Relaxed structures: Fm-3m MgO(100) on Fm-3m NiO(100)

2 cells of MgO(100) on 1 of NiO(100), with [011] along [011]; the film is strained by −0.8% and −0.9% in the plane and +0.7% along its normal. The learned potential PET-MAD placed the film on the substrate, for up to three pairs of terminations. DFT then relaxed up to 6 Å on each side of the interface, with the rest of the substrate held and the rest of the film rigid, and the same atoms of each slab alone.

The strained slab of Fm-3m MgO(100) alone (18 Mg and 18 O atoms), relaxed in r2SCAN+rVV10:
36
Lattice="2.9364 0 0 0 5.8625 0 0 0 30.24" pbc="T T F"
Mg 1.476 1.449 6.694
O 0.007 2.915 6.654
Mg 1.476 4.38 6.694
O 0.007 5.846 6.654
O 1.476 1.449 8.792
Mg 0.008 2.915 8.785
O 1.476 4.38 8.792
Mg 0.008 5.846 8.785
Mg 1.476 1.449 10.901
O 0.008 2.915 10.901
Mg 1.476 4.38 10.901
O 0.008 5.846 10.901
O 1.476 1.449 13.013
Mg 0.008 2.915 13.013
O 1.476 4.38 13.013
Mg 0.008 5.846 13.013
Mg 1.476 1.449 15.12
O 0.008 2.915 15.12
Mg 1.476 4.38 15.12
O 0.008 5.846 15.12
O 1.476 1.449 17.228
Mg 0.008 2.915 17.228
O 1.476 4.38 17.228
Mg 0.008 5.846 17.228
Mg 1.474 1.449 19.338
O 0.006 2.914 19.32
Mg 1.474 4.38 19.338
O 0.006 5.846 19.32
O 1.473 1.449 21.422
Mg 0.005 2.914 21.441
O 1.473 4.38 21.422
Mg 0.005 5.846 21.441
Mg 1.473 1.449 23.539
Mg 1.473 4.38 23.539
O 0.006 2.914 23.553
O 0.006 5.846 23.553
